Relaxed structures from a DFT study of B on Ga's site at the perfect basal screw dislocation in GaN (P63mc)

They can include metastable forms and reference structures, such as a clean host or a free molecule. Learned potentials proposed many of the starting structures, and made any amorphous part.

The defect in the dipole's cell (BGa287N288, charge +1, net moment 1 μB), relaxed in r2SCAN:
576
Lattice="16.6421 -15.5336 1.5917 16.5744 15.5336 -1.592 0 0 12.7345" pbc="T T T"
N 23.267 7.437 -0.744
Ga 10.375 8.054 -0.585
Ga 21.431 8.097 -0.565
N 21.412 4.903 -0.489
N 12.217 7.434 -0.456
N 21.436 10.045 -0.516
Ga 12.217 5.487 -0.419
Ga 17.725 5.52 -0.378
N 17.736 7.464 -0.436
Ga 15.894 8.095 -0.405
N 15.904 10.042 -0.382
Ga 12.226 10.655 -0.433
Ga 17.74 10.688 -0.396
N 15.897 4.863 -0.344
N 17.741 12.635 -0.308
Ga 15.904 13.269 -0.259
N 12.2 2.255 -0.211
N 17.711 2.274 -0.234
Ga 15.873 2.916 -0.202
Ga 17.745 0.329 -0.006
N 15.929 -0.321 0.069
Ga 12.235 0.311 0.148
N 3.861 2.281 0.225
Ga 29.742 2.913 0.229
Ga 15.927 -2.272 0.262
N 12.243 -2.923 0.364
Ga 21.487 -2.286 0.411
N 10.428 -0.328 0.356
N 26.022 2.248 0.394
Ga 10.411 -2.271 0.511
N 10.399 -5.505 0.63
Ga 7.605 2.903 0.574
N 7.608 4.852 0.635
Ga 26.049 5.493 0.602
Ga 23.308 -4.889 0.754
N 23.286 -2.94 0.832
Ga 24.23 2.911 0.831
Ga 24.199 8.088 0.833
Ga 6.699 -4.844 0.912
N 24.205 4.848 0.869
N 27.036 -5.538 1.019
N 6.69 -2.892 0.951
Ga 9.441 5.475 0.983
N 9.435 7.425 0.991
N 20.495 7.478 1.043
Ga 20.48 5.543 1.107
Ga 13.137 8.076 1.145
Ga 18.654 8.109 1.149
Ga 20.504 10.687 1.096
Ga 4.856 -2.265 1.173
Ga 27.057 -2.295 1.209
N 9.391 2.243 1.235
N 20.452 2.293 1.231
N 13.143 4.85 1.193
N 18.651 4.881 1.216
Ga 14.973 5.502 1.239
N 14.979 7.449 1.188
N 13.149 10.023 1.16
N 18.664 10.053 1.185
Ga 14.983 10.675 1.218
N 28.887 -2.933 1.285
Ga 6.643 0.354 1.325
Ga 18.613 2.937 1.335
N 14.993 12.622 1.321
Ga 18.661 13.274 1.293
N 4.839 -0.316 1.402
N 14.961 2.264 1.406
Ga 13.125 2.904 1.371
N 27.137 -0.35 1.479
N 32.551 -0.314 1.507
Ga 1.159 0.335 1.509
Ga 28.92 0.315 1.537
Ga 20.434 0.36 1.534
N 18.654 -0.317 1.618
Ga 14.991 0.317 1.649
N 15.002 -13.258 1.754
Ga 18.68 -12.605 1.772
N 13.173 -0.329 1.751
N 28.823 2.267 1.822
N 18.693 -10.654 1.926
Ga 15.008 -10.03 1.93
N 15.007 -2.912 1.872
Ga 13.167 -2.277 1.927
Ga 18.685 -2.272 1.871
Ga 9.444 0.314 1.941
Ga 4.794 2.933 1.858
N 13.168 -10.673 1.991
Ga 20.531 -10.017 2.017
N 15.002 -8.079 1.991
Ga 18.691 -7.435 2.015
N 18.695 -5.482 1.992
Ga 15.004 -4.862 1.976
N 20.526 -2.89 2
N 6.588 2.245 2.041
Ga 26.991 2.899 1.978
N 20.53 -8.067 2.115
Ga 13.161 -7.451 2.052
N 13.167 -5.502 2.057
Ga 20.534 -4.854 2.08
N 9.462 -2.909 2.146
N 9.46 -8.092 2.213
Ga 9.47 -4.857 2.235
N 26.981 4.846 2.163
Ga 6.661 5.49 2.22
Ga 24.241 -7.464 2.352
N 24.255 -5.509 2.362
Ga 24.301 -2.36 2.444
N 23.265 7.448 2.443
N 7.631 -5.494 2.479
Ga 7.641 -2.255 2.533
N 24.523 -0.481 2.518
N 23.182 2.323 2.49
Ga 23.267 5.502 2.482
Ga 26.111 -4.908 2.604
N 10.384 4.843 2.612
Ga 10.373 8.056 2.601
Ga 21.43 8.106 2.622
N 26.125 -2.975 2.747
N 21.413 4.907 2.692
N 12.215 7.434 2.729
N 17.736 7.464 2.748
N 21.436 10.051 2.669
N 3.924 -2.897 2.764
N 7.691 -0.314 2.754
Ga 10.372 2.899 2.826
Ga 21.356 2.985 2.779
N 15.895 4.864 2.841
Ga 12.217 5.487 2.766
Ga 17.723 5.52 2.807
Ga 15.893 8.095 2.781
N 15.903 10.042 2.806
Ga 12.224 10.653 2.751
Ga 17.739 10.689 2.79
Ga 29.801 -2.279 2.903
Ga 23.052 0.48 2.867
N 17.74 12.636 2.879
Ga 15.903 13.269 2.931
Ga 3.904 0.346 3.046
N 12.201 2.255 2.974
N 17.71 2.277 2.951
Ga 15.871 2.917 2.982
N 2.082 -0.31 3.076
N 29.834 -0.33 3.106
Ga 26.163 0.285 3.105
Ga 31.644 0.327 3.128
N 21.391 -0.312 3.187
Ga 17.72 0.331 3.192
N 17.76 -13.252 3.344
N 15.911 -0.322 3.26
Ga 12.238 0.311 3.332
Ga 15.928 -12.613 3.359
Ga 15.921 -2.273 3.449
N 3.861 2.281 3.41
Ga 29.752 2.915 3.418
N 15.932 -10.663 3.511
Ga 17.77 -10.02 3.523
N 12.246 -2.922 3.548
N 17.764 -2.901 3.474
N 10.431 -0.328 3.54
N 21.46 -10.649 3.611
Ga 12.246 -10.037 3.605
N 17.768 -8.068 3.601
Ga 15.925 -7.442 3.583
N 15.929 -5.491 3.573
Ga 17.766 -4.855 3.572
Ga 21.483 -2.286 3.594
N 26.016 2.235 3.571
N 12.233 -8.087 3.652
Ga 21.464 -7.44 3.722
N 21.469 -5.484 3.696
Ga 12.241 -4.868 3.654
Ga 10.412 -2.271 3.695
Ga 10.395 -7.449 3.791
N 10.4 -5.5 3.815
Ga 7.606 2.905 3.759
N 7.609 4.854 3.819
Ga 26.05 5.492 3.785
N 23.3 -8.089 3.919
Ga 23.312 -4.869 3.935
N 23.294 -2.912 3.998
Ga 24.226 2.909 4.024
Ga 24.199 8.088 4.021
Ga 6.701 -4.843 4.096
N 6.691 -2.892 4.135
N 24.206 4.846 4.056
N 27.032 -5.535 4.206
Ga 9.44 5.482 4.167
N 9.431 7.434 4.177
N 20.495 7.48 4.227
Ga 20.479 5.545 4.29
Ga 13.134 8.08 4.33
Ga 18.654 8.11 4.334
N 13.143 10.027 4.348
Ga 20.505 10.686 4.282
Ga 4.856 -2.266 4.357
Ga 27.051 -2.298 4.386
N 9.391 2.243 4.419
N 20.449 2.295 4.41
N 13.142 4.852 4.378
N 18.651 4.883 4.399
Ga 14.972 5.503 4.424
N 14.976 7.451 4.373
N 18.664 10.053 4.369
Ga 14.977 10.677 4.403
N 28.882 -2.934 4.466
Ga 6.643 0.355 4.508
Ga 18.612 2.94 4.519
N 14.98 12.625 4.507
Ga 18.663 13.274 4.478
N 27.12 -0.354 4.639
N 4.84 -0.316 4.586
N 14.962 2.266 4.592
Ga 13.125 2.906 4.556
N 32.55 -0.315 4.706
Ga 1.158 0.335 4.699
Ga 28.907 0.312 4.712
Ga 20.426 0.363 4.73
N 18.646 -0.315 4.804
Ga 14.991 0.319 4.842
N 15.011 -13.257 4.941
N 13.173 -0.328 4.94
Ga 18.681 -12.604 4.958
N 28.819 2.264 5.002
Ga 4.794 2.934 5.041
N 18.695 -10.652 5.111
Ga 15.011 -10.029 5.116
N 15.008 -2.911 5.062
Ga 13.167 -2.277 5.114
Ga 18.685 -2.269 5.056
Ga 9.444 0.315 5.125
N 13.172 -10.672 5.178
Ga 20.532 -10.011 5.202
N 15.004 -8.078 5.177
Ga 13.162 -7.451 5.237
Ga 18.692 -7.432 5.2
N 13.168 -5.502 5.243
N 18.696 -5.478 5.178
Ga 15.005 -4.862 5.163
N 20.528 -2.887 5.188
N 6.588 2.245 5.224
Ga 26.985 2.893 5.154
N 20.533 -8.059 5.302
Ga 20.536 -4.848 5.267
N 9.462 -2.909 5.33
N 26.978 4.84 5.346
N 9.46 -8.094 5.396
Ga 9.47 -4.857 5.42
Ga 6.66 5.495 5.402
Ga 24.238 -7.45 5.538
N 24.247 -5.491 5.549
Ga 24.299 -2.309 5.626
N 24.502 -0.438 5.636
N 23.267 7.435 5.63
N 7.631 -5.495 5.664
Ga 7.641 -2.254 5.716
N 23.17 2.325 5.68
Ga 23.267 5.485 5.673
Ga 26.103 -4.894 5.786
N 10.383 4.844 5.794
Ga 10.368 8.071 5.787
Ga 21.431 8.097 5.809
N 26.114 -2.962 5.927
N 3.924 -2.898 5.949
N 7.691 -0.313 5.938
N 21.41 4.909 5.873
Ga 12.214 5.492 5.949
N 12.209 7.441 5.913
N 17.736 7.465 5.932
N 21.437 10.045 5.854
Ga 12.213 10.663 5.937
Ga 10.371 2.901 6.01
Ga 21.352 2.988 5.96
N 15.896 4.866 6.025
Ga 17.725 5.522 5.991
Ga 15.893 8.096 5.964
N 15.903 10.043 5.988
Ga 17.739 10.688 5.973
Ga 29.784 -2.277 6.09
Ga 23.046 0.474 6.078
N 17.712 2.279 6.137
N 17.738 12.636 6.062
Ga 15.9 13.27 6.112
Ga 3.905 0.347 6.23
N 12.199 2.256 6.158
Ga 15.874 2.918 6.167
N 2.084 -0.311 6.262
N 29.795 -0.327 6.301
Ga 26.128 0.287 6.25
Ga 31.618 0.324 6.318
N 21.377 -0.305 6.358
Ga 17.741 0.335 6.39
N 17.762 -13.251 6.53
Ga 15.93 -12.614 6.547
N 15.925 -0.318 6.451
Ga 12.235 0.312 6.517
Ga 15.926 -2.27 6.637
N 3.862 2.282 6.593
Ga 29.744 2.908 6.603
N 15.934 -10.663 6.697
Ga 17.771 -10.017 6.709
N 12.243 -2.923 6.732
N 17.773 -2.893 6.666
N 10.429 -0.328 6.724
N 21.461 -10.649 6.794
Ga 12.244 -10.04 6.791
N 12.232 -8.09 6.836
N 17.77 -8.065 6.786
Ga 15.927 -7.441 6.768
N 15.934 -5.489 6.758
Ga 12.239 -4.87 6.838
Ga 17.771 -4.848 6.759
Ga 21.483 -2.262 6.776
N 26.013 2.233 6.75
Ga 21.466 -7.424 6.909
N 21.474 -5.46 6.887
Ga 10.411 -2.271 6.88
Ga 7.605 2.905 6.941
Ga 10.393 -7.455 6.977
N 10.399 -5.505 7
N 7.608 4.854 7.001
Ga 26.041 5.474 6.971
N 23.298 -8.083 7.102
Ga 23.317 -4.831 7.126
N 23.3 -2.862 7.197
Ga 24.216 2.85 7.218
Ga 24.199 8.088 7.203
Ga 6.7 -4.844 7.28
N 6.691 -2.892 7.318
N 24.194 4.801 7.256
Ga 9.439 5.483 7.348
N 27.018 -5.514 7.397
N 9.428 7.433 7.357
N 20.497 7.466 7.415
Ga 4.856 -2.265 7.54
Ga 20.486 5.526 7.482
Ga 13.133 8.084 7.512
Ga 18.656 8.105 7.518
N 13.143 10.032 7.527
Ga 20.505 10.687 7.464
Ga 27.018 -2.284 7.57
N 9.39 2.243 7.602
N 20.45 2.307 7.588
N 13.141 4.854 7.56
N 18.652 4.885 7.585
Ga 14.971 5.505 7.606
N 14.975 7.453 7.555
N 18.666 10.05 7.552
Ga 14.977 10.678 7.585
N 28.855 -2.922 7.655
Ga 6.644 0.355 7.691
Ga 13.124 2.908 7.739
Ga 18.617 2.942 7.704
N 14.979 12.627 7.688
Ga 18.662 13.274 7.66
N 4.841 -0.316 7.77
N 27.015 -0.338 7.845
N 14.96 2.267 7.774
N 32.545 -0.315 7.885
Ga 1.155 0.335 7.88
Ga 28.84 0.308 7.906
Ga 20.496 0.385 7.924
N 18.699 -0.301 8.004
Ga 14.988 0.32 8.024
N 15.004 -13.259 8.125
Ga 18.682 -12.604 8.142
N 13.172 -0.328 8.122
N 15.006 -2.911 8.244
Ga 18.698 -2.255 8.247
N 28.804 2.261 8.186
Ga 4.794 2.933 8.224
N 18.696 -10.652 8.295
Ga 15.009 -10.03 8.299
Ga 15.004 -4.861 8.345
Ga 13.166 -2.277 8.297
Ga 9.443 0.315 8.309
Ga 26.977 2.894 8.336
N 13.17 -10.676 8.362
Ga 20.533 -10.011 8.384
N 15.003 -8.079 8.359
Ga 13.161 -7.452 8.421
Ga 18.697 -7.426 8.383
N 13.167 -5.503 8.426
N 18.708 -5.468 8.362
N 20.551 -2.842 8.395
N 6.589 2.245 8.407
N 20.534 -8.059 8.482
Ga 20.546 -4.822 8.461
N 9.462 -2.909 8.513
N 26.978 4.84 8.528
N 9.454 -8.107 8.58
Ga 9.47 -4.858 8.604
Ga 6.66 5.493 8.584
Ga 24.237 -7.446 8.718
N 24.244 -5.488 8.727
N 7.631 -5.496 8.847
Ga 23.262 5.493 8.85
N 23.264 7.439 8.809
Ga 7.641 -2.254 8.9
Ga 24.238 -2.195 8.852
N 23.12 2.025 8.914
Ga 26.08 -4.855 8.971
N 10.383 4.844 8.975
Ga 10.369 8.071 8.959
Ga 21.429 8.102 8.989
N 21.436 10.048 9.036
N 3.924 -2.898 9.131
N 26.058 -2.9 9.118
N 7.691 -0.313 9.121
N 24.22 -0.28 9.103
N 21.427 4.857 9.058
Ga 12.214 5.493 9.132
N 12.21 7.441 9.094
N 17.735 7.465 9.115
Ga 15.893 8.096 9.147
Ga 12.215 10.666 9.116
B 23.043 0.497 9.194
Ga 10.371 2.901 9.192
Ga 21.377 2.916 9.155
N 15.895 4.866 9.207
Ga 17.723 5.521 9.174
N 15.903 10.043 9.17
Ga 17.74 10.687 9.155
N 17.739 12.635 9.244
Ga 29.783 -2.273 9.267
N 12.199 2.256 9.34
N 17.709 2.281 9.318
Ga 15.872 2.92 9.349
Ga 15.902 13.27 9.292
N 2.084 -0.311 9.442
Ga 3.905 0.346 9.412
N 29.789 -0.324 9.465
N 21.662 -0.158 9.503
Ga 26.012 0.324 9.46
Ga 31.613 0.325 9.492
N 15.924 -0.319 9.628
Ga 17.736 0.338 9.558
N 17.759 -13.252 9.712
Ga 15.927 -12.614 9.729
Ga 12.235 0.312 9.7
N 17.768 -2.895 9.841
Ga 15.925 -2.271 9.817
N 3.861 2.282 9.776
Ga 29.739 2.91 9.783
N 15.933 -10.663 9.879
Ga 17.771 -10.017 9.89
N 15.933 -5.49 9.94
Ga 17.769 -4.849 9.939
N 12.242 -2.924 9.915
N 10.428 -0.328 9.908
N 25.992 2.261 9.932
N 21.46 -10.649 9.976
Ga 12.242 -10.04 9.972
N 12.23 -8.09 10.019
N 17.77 -8.064 9.966
Ga 15.927 -7.442 9.95
Ga 12.238 -4.871 10.021
Ga 21.54 -2.21 9.965
Ga 21.466 -7.433 10.089
N 21.477 -5.475 10.064
Ga 10.41 -2.271 10.063
Ga 7.606 2.904 10.124
Ga 26.032 5.472 10.147
Ga 10.39 -7.46 10.159
N 10.398 -5.508 10.182
N 7.609 4.854 10.184
N 23.3 -8.086 10.282
Ga 23.317 -4.85 10.306
N 23.312 -2.893 10.402
Ga 24.181 2.842 10.358
N 24.186 4.799 10.407
Ga 24.198 8.088 10.385
Ga 6.7 -4.843 10.463
N 6.69 -2.892 10.502
Ga 9.441 5.481 10.531
N 9.435 7.432 10.538
N 27.022 -5.514 10.557
Ga 20.487 5.523 10.65
N 20.498 7.463 10.59
Ga 20.505 10.687 10.648
Ga 4.856 -2.265 10.723
N 13.142 4.852 10.742
N 14.976 7.451 10.738
Ga 13.134 8.081 10.693
Ga 18.657 8.104 10.7
N 13.145 10.029 10.706
N 18.666 10.049 10.735
N 28.861 -2.919 10.832
Ga 27.027 -2.272 10.752
N 9.39 2.243 10.785
N 20.442 2.3 10.788
N 18.652 4.882 10.766
Ga 14.972 5.504 10.79
Ga 14.979 10.677 10.767
Ga 18.662 13.274 10.842
Ga 6.643 0.354 10.874
Ga 13.124 2.906 10.921
Ga 18.61 2.94 10.886
N 14.985 12.626 10.869
N 4.84 -0.316 10.952
N 27.035 -0.323 10.992
Ga 20.496 0.377 11.048
N 14.96 2.266 10.957
N 18.705 -0.31 11.146
N 32.546 -0.314 11.059
Ga 1.155 0.335 11.06
Ga 28.857 0.316 11.071
Ga 14.989 0.319 11.203
N 14.999 -13.258 11.307
Ga 18.68 -12.605 11.324
N 13.172 -0.329 11.304
N 15.006 -2.912 11.425
Ga 18.702 -2.266 11.416
N 28.8 2.267 11.368
Ga 4.794 2.932 11.408
N 13.168 -10.675 11.544
N 18.694 -10.653 11.477
Ga 15.007 -10.03 11.482
N 15.002 -8.079 11.542
N 18.703 -5.475 11.541
Ga 15.004 -4.862 11.527
N 20.547 -2.867 11.537
Ga 13.166 -2.278 11.479
Ga 9.442 0.314 11.492
Ga 26.968 2.904 11.518
Ga 20.531 -10.015 11.566
Ga 13.16 -7.452 11.603
Ga 18.694 -7.431 11.565
N 13.167 -5.503 11.608
Ga 20.543 -4.839 11.625
N 6.589 2.245 11.591
N 20.531 -8.065 11.662
N 9.461 -2.909 11.696
N 26.972 4.848 11.71
N 9.452 -8.107 11.763
Ga 9.469 -4.858 11.786
Ga 6.66 5.489 11.769
Ga 24.24 -7.458 11.899
N 24.255 -5.502 11.91
N 7.631 -5.495 12.03
Ga 24.311 -2.357 12.043
N 23.181 2.326 12.04
Ga 23.268 5.486 12.023
Ga 7.64 -2.254 12.083
Ga 26.112 -4.904 12.156
N 10.384 4.843 12.159
N 26.133 -2.974 12.305
N 3.924 -2.898 12.315
N 7.69 -0.314 12.305
Ga 21.353 2.984 12.333
Ga 29.79 -2.274 12.448
N 24.531 -0.507 12.387
Ga 23.052 0.487 12.367
Ga 10.371 2.899 12.375
N 2.084 -0.311 12.624
N 29.803 -0.323 12.637
Ga 3.905 0.346 12.596
N 21.399 -0.311 12.721
Ga 26.189 0.307 12.69
Ga 31.625 0.326 12.669
N 17.758 -13.252 12.894
Ga 15.926 -12.614 12.91
N 17.772 -2.898 13.018
N 15.932 -10.664 13.062
Ga 17.77 -10.019 13.073
N 17.768 -8.068 13.149
Ga 15.926 -7.442 13.133
N 15.932 -5.491 13.122
Ga 17.769 -4.853 13.12
N 21.46 -10.65 13.16
Ga 12.239 -10.038 13.154
N 12.231 -8.088 13.202
N 21.464 -5.488 13.243
Ga 12.239 -4.87 13.204
Ga 10.391 -7.455 13.339
Ga 21.461 -7.444 13.271
N 23.299 -8.089 13.467
